Relaxed structures from a DFT study of an O vacancy near the interface of amorphous HfO2 on amorphous In2O3

They can include metastable forms and reference structures, such as a clean host or a free molecule. Learned potentials proposed many of the starting structures, and made any amorphous part.

A periodic cell (Hf40In52O157), relaxed in HSE06:
249
Lattice="11 0 0 0 11 0 0 0 26.2338" pbc="T T T"
O 10.845 9.403 0.004
Hf 5.401 5.551 0.285
O 3.659 6.507 0.316
Hf 7.62 8.081 0.303
O 5.705 9.421 0.264
O 9.406 7.139 0.378
O 0.938 0.763 0.472
O 10.855 4.395 0.48
O 7.667 0.651 0.585
In 9.729 0.115 0.65
In 1.627 5.537 0.929
O 2.628 3.587 0.982
O 2.713 9.701 1.045
In 0.655 2.707 1.319
In 5.69 0.317 1.376
O 6.265 7.13 1.545
In 4.128 8.25 1.454
O 3.742 1.25 1.558
O 8.598 9.307 1.698
O 9.752 1.851 1.927
In 7.897 2.975 2.044
O 5.44 4.658 2.044
In 10.717 8.304 1.967
O 1.595 7.333 2.127
In 2.073 0.131 2.458
O 6.117 2.025 2.525
In 4.18 3.054 2.672
O 8.186 4.905 2.776
O 0.962 4.852 2.89
O 0.207 10.127 3.032
O 1.247 1.949 3.216
O 5.583 10.25 3.241
In 6.412 5.976 3.421
O 4.229 7.535 3.423
In 7.452 9.355 3.399
In 10.035 5.311 3.573
O 10.094 7.407 3.756
In 2.331 6.513 3.876
In 10.146 1.545 3.995
O 3.467 4.52 4.12
O 8.155 2.299 4.154
O 7.192 7.627 4.368
O 2.638 10.628 4.49
In 6.312 1.082 4.594
O 4.367 2.059 4.623
In 1.578 3.608 4.57
O 10.449 3.518 4.789
In 4.192 9.116 4.867
O 7.926 10.668 4.895
In 0.748 9.655 5.045
O 2.212 8.131 5.309
O 6.365 5.068 5.394
O 1.362 5.609 5.572
In 8.927 7.56 5.577
O 10.649 0.521 5.694
In 8.196 3.679 5.744
O 9.191 5.533 5.65
In 4.734 3.779 5.822
In 3.186 0.921 6.143
O 5.039 10.72 6.158
O 6.618 2.442 6.323
O 1.791 2.562 6.347
O 10.305 8.933 6.455
O 4.588 7.964 6.658
In 8.939 10.573 6.696
In 10.822 4.953 6.854
In 2.644 6.798 6.988
O 7.568 7.917 7.118
O 4.143 5.258 7.227
In 5.984 6.393 7.172
In 0.311 1.664 7.528
O 4.148 2.398 7.483
O 9.69 3.241 7.526
O 1.851 10.977 7.639
In 5.642 9.434 7.883
In 5.958 1.469 8.013
O 7.37 10.828 8.119
O 1.508 5.053 8.155
O 10.094 0.189 8.401
O 9.835 6.082 8.44
O 1.551 7.754 8.453
In 0.422 9.464 8.549
In 2.965 3.704 8.589
O 7.221 5.197 8.616
In 8.201 7.319 9.05
O 5.974 7.767 9.102
O 4.667 10.997 9.066
O 1.483 2.24 9.366
In 9.001 4.05 9.411
In 2.669 0.452 9.636
In 0.608 6.245 9.58
O 9.636 8.86 9.622
O 6.433 2.363 9.8
In 8.623 10.945 9.983
O 4.063 4.393 10.141
In 6.076 4.439 10.212
O 1.413 10.009 10.42
O 10.669 4.617 10.516
O 9.38 1.999 10.594
O 6.645 10.068 10.917
In 5.51 0.861 11.005
In 0.39 2.784 11.154
O 7.966 7.406 11.168
O 3.616 7.453 11.245
In 5.694 8.051 11.159
O 7.915 4.358 11.318
O 3.539 1.24 11.409
O 0.612 7.117 11.446
O 5.803 5.948 11.718
In 9.787 8.305 11.714
In 2.06 8.643 11.829
O 1.949 4.316 11.949
In 3.743 5.465 11.974
O 9.109 10.335 11.963
In 8.327 2.638 12.414
O 6.809 1.218 12.548
In 7.697 5.975 12.722
O 0.927 1.537 12.828
In 0.266 5.447 12.812
In 2.967 2.497 13.034
O 10.267 3.66 13.011
O 4.594 3.747 13.142
In 7.245 10.261 13.124
O 5.875 8.681 13.206
O 0.219 9.063 13.223
O 9.566 6.825 13.333
In 10.44 10.975 13.405
O 3.158 9.134 13.507
O 9.248 1.56 14.035
O 7.272 3.511 14.206
O 4.006 6.137 14.176
O 1.645 3.875 14.455
O 3.622 1.171 14.605
Hf 0.138 2.647 14.642
O 6.772 6.044 14.591
O 8.783 9.384 14.562
O 0.816 6.415 14.668
Hf 4.563 8.17 14.705
In 2.288 10.531 14.728
Hf 5.481 4.347 14.808
Hf 10.47 7.997 14.991
O 6.879 0.356 15.174
O 0.515 0.552 15.208
Hf 2.476 5.537 15.5
Hf 7.961 2.212 15.614
O 1.205 8.883 15.606
O 9.704 3.584 15.733
O 6.267 8.455 15.851
O 3.932 9.836 15.936
O 3.678 3.929 15.996
Hf 4.937 0.67 16.119
O 5.939 2.636 16.267
O 9.235 6.499 16.256
O 3.347 7.261 16.308
Hf 8.083 10.054 16.393
Hf 7.177 6.826 16.462
O 9.155 0.786 16.57
O 0.937 2.474 16.699
O 5.761 5.378 16.743
O 10.011 9.231 16.786
Hf 9.425 4.733 17.317
Hf 2.152 8.505 17.294
Hf 0.093 0.8 17.377
O 1.854 5.153 17.427
O 8.061 3.225 17.514
O 6.22 10.738 17.521
O 3.683 1.14 17.634
Hf 2.639 3.18 17.623
O 7.884 8.369 17.788
O 1.42 10.39 17.9
Hf 6.29 3.994 18.015
O 0.633 7.49 18.233
O 7.708 5.612 18.308
O 4.481 3.371 18.583
Hf 9.883 8.614 18.722
O 8.523 10.412 18.718
O 10.689 4.474 18.781
O 3.319 9.115 18.827
O 1.545 1.644 19.031
O 10.088 1.612 19.009
Hf 6.667 9.633 19.033
O 5.903 7.724 19.164
Hf 2.933 0.106 19.276
Hf 1.307 5.861 19.415
O 2.229 3.918 19.622
O 3.108 6.573 19.721
O 9.126 7.223 19.971
Hf 0.29 2.927 20.092
O 6.174 4.444 20.143
O 10.469 9.963 20.13
O 4.971 10.231 20.174
Hf 7.23 6.359 20.291
Hf 4.281 7.993 20.252
Hf 8.976 0.573 20.359
Hf 4.19 3.503 20.539
O 7.216 1.725 20.579
O 3.797 1.517 20.745
O 0.592 7.641 20.957
O 7.328 10.162 21.002
O 0.365 4.904 21.16
O 2.079 10.478 21.179
O 9.631 2.391 21.347
O 8.54 5.074 21.269
O 5.457 6.888 21.449
Hf 5.743 0.6 21.591
Hf 7.497 3.442 21.807
O 1.165 2.359 21.92
O 3.294 4.588 21.942
Hf 10.047 6.49 21.9
Hf 0.427 9.468 21.868
O 7.814 7.475 22.086
O 5.451 2.729 22.178
O 9.527 10.908 22.271
Hf 2.565 0.939 22.725
O 9.921 8.42 22.832
O 4.309 10.845 22.767
Hf 8.037 9.465 22.91
Hf 1.443 4.301 22.987
O 6.455 4.813 23.041
Hf 10.264 1.679 23.247
O 0.917 6.278 23.18
O 6.88 0.274 23.405
Hf 6.338 6.816 23.38
O 0.821 0.259 23.503
O 8.279 2.74 23.5
Hf 4.491 4.268 23.593
O 6.105 8.844 23.585
O 3.084 2.667 23.727
O 4.463 6.343 23.913
O 1.165 8.743 23.922
O 10.899 3.451 24.006
O 9.437 6.105 23.953
Hf 2.481 7.011 24.42
O 2.572 4.937 24.53
Hf 4.938 10.185 24.613
O 3.062 0.391 24.827
Hf 10.36 7.786 24.847
O 9.396 0.966 24.938
O 3.447 8.833 24.895
O 8.457 8.91 24.852
Hf 7.444 1.644 25.072
In 9.442 4.489 25.242
O 6.809 6.519 25.372
O 5.453 1.058 25.495
O 5.024 3.84 25.496
Hf 1.722 10.062 25.514
In 3.556 2.215 25.849
O 1.034 6.984 25.776
O 7.899 3.396 26.133

A periodic cell (Hf80In104O315, charge +2), relaxed in HSE06:
499
Lattice="11 11 0 -11 11 0 0 0 26.2338" pbc="T T T"
O -0.133 9.447 0.024
O -0.13 20.435 0.038
Hf 5.431 5.565 0.328
Hf -3.358 8.1 0.296
Hf 7.713 8.075 0.252
O -5.244 9.439 0.295
O 5.763 9.444 0.291
Hf 5.496 16.484 0.333
O -1.509 18.139 0.334
O 3.707 6.536 0.417
O -1.547 7.149 0.382
O -0.024 15.472 0.398
O -0.106 4.462 0.522
O 1.026 11.794 0.514
O 3.796 17.427 0.522
In 9.76 11.145 0.634
In -1.192 11.183 0.606
O -9.985 11.787 0.557
O -3.262 11.77 0.685
O 7.683 11.782 0.697
In 1.735 16.639 0.701
In 1.661 5.603 0.942
O 2.675 3.629 1.024
O 2.692 14.626 0.976
O -8.269 9.693 1.102
O 2.761 9.681 1.11
In 0.717 2.759 1.349
In -6.81 8.268 1.405
In -5.276 11.336 1.389
In 5.706 11.326 1.395
In 0.747 13.828 1.384
In 4.262 8.294 1.476
O -4.611 7.125 1.636
O 6.385 7.147 1.603
O -7.226 12.264 1.599
O 3.764 12.256 1.584
O -2.376 9.308 1.73
O 8.618 9.314 1.701
O -1.156 1.867 1.906
O -1.115 12.903 1.886
In -0.283 19.322 1.946
In -0.319 8.328 1.978
In -3.044 13.857 2.014
In 7.926 13.858 2.049
O 5.547 15.594 2.104
O -5.547 15.682 2.097
O 1.513 18.265 2.097
O 1.509 7.333 2.225
In -8.898 11.136 2.465
In 2.104 11.137 2.463
O 6.107 13 2.611
O -4.885 13.052 2.563
In -6.819 14.068 2.701
In 4.184 14.057 2.687
O -2.731 4.751 2.917
O 1.028 4.837 2.928
O -2.745 15.753 2.891
O 1.002 15.776 2.86
O 0.202 10.172 3.096
O 0.207 21.151 3.096
O 5.611 10.194 3.248
O 1.33 1.958 3.256
O -5.349 10.247 3.252
O 1.345 12.944 3.257
In -4.453 5.901 3.431
O -6.829 7.595 3.397
O 4.2 7.562 3.44
In -3.537 9.23 3.405
In 7.463 9.242 3.383
In -4.463 16.909 3.425
In -0.88 5.308 3.618
In -0.875 16.306 3.575
O -0.938 18.405 3.75
O -0.959 7.41 3.784
In 2.33 17.479 3.825
In -0.745 1.447 3.939
In 2.339 6.497 3.921
In -0.737 12.426 3.921
O -2.766 13.053 4.08
O 8.228 13.074 4.12
O 3.473 4.509 4.192
O 3.474 15.51 4.151
O 7.219 7.559 4.431
O -3.803 7.553 4.462
O -8.338 10.589 4.509
O 2.665 10.58 4.51
In -4.659 11.996 4.549
In 1.565 3.612 4.649
In 6.33 11.997 4.578
O -6.62 13.031 4.634
O 4.362 13.027 4.642
In 1.56 14.615 4.623
O -0.562 3.435 4.722
O -0.575 14.42 4.712
In -6.802 9.08 4.875
In 4.21 9.083 4.903
O -3.096 10.496 4.957
O 7.879 10.498 4.953
In 0.794 9.617 5.075
In 0.788 20.623 5.075
O 2.217 19.071 5.324
O -4.587 5.011 5.403
O 2.235 8.086 5.391
O -4.584 16.02 5.392
In -2.691 3.571 5.606
O 1.299 5.583 5.621
In -2.03 7.494 5.65
In -2.681 14.562 5.564
O -1.766 16.463 5.646
O 1.288 16.584 5.563
In -2.023 18.493 5.632
O -0.323 0.481 5.697
O -1.759 5.465 5.693
O -0.303 11.479 5.692
In -6.212 14.755 5.809
In 4.777 14.75 5.8
O -5.919 10.706 6.146
In -7.787 11.9 6.122
In 3.199 11.902 6.135
O 5.067 10.712 6.176
O -4.307 13.401 6.217
O 6.678 13.396 6.247
O 1.814 2.533 6.401
O 1.808 13.542 6.381
O -0.645 8.896 6.466
O -0.663 19.904 6.456
O -6.366 7.937 6.633
O 4.644 7.945 6.667
In -2 10.541 6.677
In 8.973 10.545 6.683
In -0.227 15.966 7
In 2.626 17.747 7.002
In -0.215 4.96 7.052
In -4.977 6.35 7.142
In 6.04 6.358 7.136
In 2.643 6.743 7.067
O 4.207 5.234 7.244
O -3.401 7.866 7.167
O 7.606 7.853 7.159
O 4.177 16.234 7.213
O -1.345 3.123 7.428
O -6.789 13.374 7.445
O -1.345 14.138 7.428
In 0.343 1.579 7.537
In 0.342 12.596 7.525
O 4.195 13.381 7.453
O -9.114 10.902 7.578
O 1.889 10.923 7.617
In -5.264 9.343 7.861
In 5.704 9.37 7.904
In -4.997 12.38 7.853
In 5.983 12.392 7.893
O -3.589 10.774 8.063
O 7.389 10.775 8.084
O 1.566 16.025 8.136
O 1.601 5.029 8.172
O -0.909 6.44 8.346
O -0.934 17.452 8.294
O -0.862 11.119 8.389
O 10.123 11.107 8.393
In 2.987 3.612 8.574
O -3.705 5.15 8.591
O 1.682 7.7 8.613
In 0.398 9.297 8.596
In 2.979 14.642 8.56
O -3.721 16.159 8.614
O 1.659 18.697 8.551
In 0.369 20.29 8.587
O -6.27 10.954 8.957
O 4.696 10.992 9.021
In -2.719 7.18 9.073
O -5.035 7.664 9.092
O 5.986 7.696 9.115
In -2.728 18.188 9.082
O 1.51 13.196 9.349
In -2.29 14.521 9.347
O 1.544 2.151 9.361
In -2.275 3.504 9.357
In -8.309 11.325 9.556
In 2.662 11.387 9.616
O -4.365 13.383 9.579
O 6.607 13.399 9.61
O -1.419 8.875 9.67
In 0.683 17.084 9.693
O -1.436 19.877 9.698
In 0.71 6.056 9.753
O -0.499 4.317 9.962
In -2.352 10.813 9.977
In 8.631 10.82 10.019
O -0.554 15.391 10.012
O 4.063 4.168 10.212
O 4.071 15.243 10.162
In -4.955 15.48 10.186
In 6.061 15.498 10.172
O -9.597 9.961 10.391
O 1.383 9.999 10.436
O -1.69 1.813 10.618
O -1.671 12.83 10.618
O -4.287 9.988 10.808
In -5.351 11.784 10.804
O 6.658 10.055 10.855
In 5.574 11.873 10.874
In 0.413 2.899 11.119
In -5.312 8.01 11.145
In 0.36 13.908 11.082
O -3.05 7.315 11.162
O -7.415 7.446 11.242
In 5.686 7.998 11.159
O -3.061 18.31 11.184
O -3.151 4.272 11.302
O 3.593 7.429 11.251
O -7.316 12.041 11.274
O 3.604 12.199 11.339
O -3.171 15.263 11.316
O 0.465 18.165 11.432
O 1.671 4.805 11.541
O 0.464 7.184 11.459
O 1.691 15.744 11.545
O -5.24 5.92 11.709
O 5.743 5.897 11.734
In -1.301 8.293 11.786
In 2.015 8.601 11.831
In -1.3 19.284 11.814
In 2.004 19.61 11.836
In 3.681 16.444 11.942
In 3.661 5.426 11.972
O -1.947 10.311 12.032
O 9.024 10.287 12.087
In -2.722 13.588 12.426
In 8.317 13.597 12.423
O -4.259 12.181 12.473
O 6.735 12.235 12.508
In -3.313 5.889 12.714
O 0.963 12.621 12.707
In -3.327 16.878 12.742
O 1.13 1.762 12.775
O -0.754 3.706 12.861
In -7.811 13.131 12.941
O -0.752 14.705 12.884
In 0.237 16.526 12.918
In 0.247 5.545 12.999
In 3.042 13.308 13.045
In 7.135 10.288 13.148
O -6.587 14.718 13.141
O 4.483 14.743 13.103
O -5.174 8.698 13.164
O 5.839 8.685 13.166
In -3.795 10.26 13.19
O 0.176 9.092 13.275
In -0.482 11.045 13.27
O 0.217 20.025 13.307
O -1.492 6.812 13.39
O -1.488 17.795 13.403
O -7.88 9.078 13.523
O 3.103 9.098 13.512
In 10.23 10.802 13.695
O -1.725 12.581 13.997
O 9.31 12.614 14.021
O 3.99 17.118 14.147
O 3.999 6.109 14.195
O -3.825 14.466 14.166
O 7.247 14.479 14.178
O 1.651 14.911 14.222
O 1.499 4.15 14.309
Hf 0.194 2.694 14.548
O -4.261 6.012 14.556
O -2.326 9.311 14.628
O 8.828 9.373 14.647
O -7.328 11.989 14.584
O 3.655 12.11 14.611
Hf 0.132 13.682 14.588
O -4.253 16.993 14.599
Hf -6.47 8.115 14.692
Hf 4.541 8.16 14.71
O 0.794 17.391 14.749
O 0.786 6.572 14.777
In -8.76 10.428 14.771
In 2.296 10.485 14.792
Hf -5.61 15.345 14.814
Hf 5.451 15.32 14.788
O 0.55 0.579 15.15
Hf -0.587 8.097 15.056
O -4.132 11.379 15.14
O 0.525 11.588 15.099
Hf -0.517 18.956 15.147
O 6.941 11.349 15.158
Hf 2.433 5.587 15.535
Hf 2.48 16.506 15.507
Hf -3.076 13.209 15.597
Hf 8.005 13.242 15.626
O -1.276 3.632 15.674
O 1.169 8.96 15.704
O -1.321 14.612 15.668
O 1.215 19.84 15.714
O -4.808 8.419 15.825
O 6.254 8.429 15.804
O 4.024 9.847 15.883
O 3.648 14.872 15.931
O 3.578 3.917 15.958
O -7.169 9.762 16.074
Hf 4.99 11.638 16.146
Hf -6.101 11.659 16.199
O -1.781 6.536 16.265
O 3.296 7.322 16.294
O -5.119 13.625 16.27
O 5.965 13.625 16.258
O -1.788 17.497 16.276
O 3.361 18.194 16.324
Hf -3.84 6.823 16.43
Hf -2.99 10.066 16.435
Hf 8.135 10.067 16.478
Hf -3.858 17.825 16.472
O 0.961 2.514 16.592
O -1.88 11.802 16.554
O 9.213 11.808 16.572
O 0.918 13.462 16.604
O -5.254 5.348 16.698
O -5.303 16.361 16.73
O -1.031 9.313 16.838
O -0.966 20.229 16.872
Hf -1.554 4.762 17.295
Hf 0.064 11.786 17.343
Hf -1.622 15.715 17.296
Hf 0.157 0.86 17.407
O 1.811 5.205 17.447
Hf 2.064 8.462 17.384
O -4.814 10.676 17.445
O 1.8 16.046 17.362
Hf 2.325 19.565 17.36
O -2.907 3.247 17.49
O 6.295 10.759 17.548
O -2.985 14.22 17.472
O 3.692 12.118 17.613
O -7.358 12.187 17.636
Hf 2.616 14.121 17.616
Hf 2.581 3.241 17.664
O -3.203 8.36 17.792
O 7.851 8.377 17.759
O -9.519 10.435 17.933
O 1.38 10.377 17.929
Hf -4.76 14.997 18.022
Hf 6.288 14.981 17.996
O 0.724 18.474 18.111
O -3.324 5.623 18.269
O 0.516 7.502 18.285
O -3.346 16.594 18.291
O 4.459 14.384 18.548
O -6.588 14.434 18.602
Hf -1.24 8.635 18.747
O -0.343 4.489 18.812
O 3.35 9.164 18.759
O -2.6 10.415 18.762
O 8.595 10.367 18.78
O -0.357 15.442 18.752
Hf -0.996 19.58 18.833
O 1.515 12.638 18.937
O 1.539 1.765 18.975
O -0.928 12.557 18.998
O -0.869 1.577 19.054
Hf 6.719 9.617 19.065
Hf -4.488 9.681 19.115
O 5.873 7.731 19.158
O -7.775 9.059 19.187
Hf 2.912 11.116 19.268
Hf 1.259 16.799 19.323
O -5.132 7.833 19.437
Hf -8.075 11.173 19.379
Hf 1.22 5.937 19.519
O 2.182 14.851 19.601
O 3.162 17.288 19.563
O 2.175 4.014 19.683
O 3.029 6.686 19.693
O -6.037 10.76 19.92
O -2.013 18.257 19.936
O -1.86 7.172 19.977
Hf 0.255 2.972 20.146
Hf 0.267 13.902 20.082
O 6.194 15.394 20.101
O -4.903 15.498 20.144
Hf 4.259 8.067 20.244
O -0.624 9.938 20.178
O 4.982 10.22 20.182
Hf -3.804 6.366 20.253
Hf -3.857 17.382 20.291
O -0.463 20.871 20.284
Hf 9.03 11.54 20.434
Hf -2.097 11.593 20.374
Hf -6.955 7.655 20.524
Hf 4.17 14.524 20.515
O 7.237 12.683 20.611
O -3.81 12.804 20.598
Hf -6.905 14.622 20.568
O 0.457 18.394 20.598
O 3.761 12.528 20.724
O -7.345 12.678 20.843
O 0.607 7.63 21.018
O 7.336 10.136 21.028
O -3.816 10.227 21.055
O 2.066 10.483 21.145
O 0.317 15.846 21.142
O 0.302 4.963 21.233
O -9.061 10.7 21.225
O -2.518 16.071 21.226
O -1.379 13.398 21.327
O -1.388 2.44 21.355
O -2.539 5.113 21.353
O -5.508 6.598 21.51
O 5.41 6.971 21.478
Hf 5.742 11.605 21.6
Hf -5.359 11.741 21.571
Hf 7.47 14.431 21.824
Hf -3.559 14.48 21.829
Hf -1.066 17.467 21.839
Hf 0.871 20.032 21.756
Hf -1.044 6.537 21.941
Hf 0.423 9.484 21.878
O 1.149 13.375 21.913
O 3.257 15.599 21.925
O 1.108 2.451 22.003
O 3.223 4.692 22.011
O -3.203 7.554 22.043
O 5.412 13.733 22.14
O -3.182 18.454 22.1
O 2.783 19.025 22.055
O -5.603 13.805 22.199
O -1.573 10.966 22.288
O 9.371 11.056 22.397
Hf 2.552 11.975 22.721
O -0.977 19.44 22.66
O 4.277 10.841 22.76
O -6.727 10.886 22.75
Hf -8.507 12.015 22.811
O -1.094 8.475 22.852
Hf -3.02 9.502 22.931
Hf 8.112 9.482 22.894
Hf 1.378 15.37 22.944
Hf 1.353 4.371 23.071
O -4.583 15.855 23.056
O 0.744 17.393 23.103
O -4.544 4.721 23.185
Hf -0.741 12.705 23.211
Hf -0.757 1.722 23.303
O 0.731 6.337 23.348
Hf -4.546 6.741 23.395
Hf 6.334 6.853 23.401
O 0.793 11.274 23.434
O -4.184 11.269 23.502
O 6.798 11.283 23.461
O -2.762 13.741 23.489
O 8.236 13.723 23.517
O -4.889 8.788 23.628
O 6.166 8.862 23.642
Hf -6.555 15.328 23.633
Hf 4.445 15.324 23.608
O -10.161 11.534 23.827
O -7.944 13.741 23.809
O 3.019 13.717 23.763
O 1.21 8.789 23.914
O -1.632 17.151 23.944
O 1.129 19.949 23.866
O -1.74 6.194 23.987
O 4.457 6.389 23.97
O -0.144 14.502 23.967
O 4.553 17.373 23.983
Hf 2.592 18.219 24.031
O -0.207 3.563 24.058
Hf 2.49 7.087 24.437
O 2.535 16.126 24.42
O 2.521 5.027 24.59
Hf -6.015 10.237 24.574
Hf 4.991 10.238 24.589
Hf -0.537 18.787 24.735
Hf -0.609 7.803 24.831
O 8.566 8.927 24.82
O 3.053 11.403 24.824
O -7.526 8.874 24.933
O 3.496 8.859 24.943
O -2.511 8.96 24.877
O -7.85 11.408 24.887
O -1.589 12.009 24.937
O 9.355 12.045 25.021
Hf -3.531 12.675 25.083
Hf 7.428 12.709 25.097
In -1.589 4.605 25.332
In -1.534 15.558 25.256
O -4.147 6.519 25.435
O -4.185 17.542 25.398
Hf -9.255 10.104 25.538
O 5.453 12.072 25.547
O 4.972 14.839 25.512
O -5.979 14.885 25.531
Hf 1.783 10.045 25.575
O -5.498 12.091 25.567
O 1.219 18.173 25.598
O 1.115 7.145 25.853
In -7.415 13.229 25.889
In 3.538 13.209 25.855
O -3.062 14.447 26.144
O -3.142 3.485 26.182
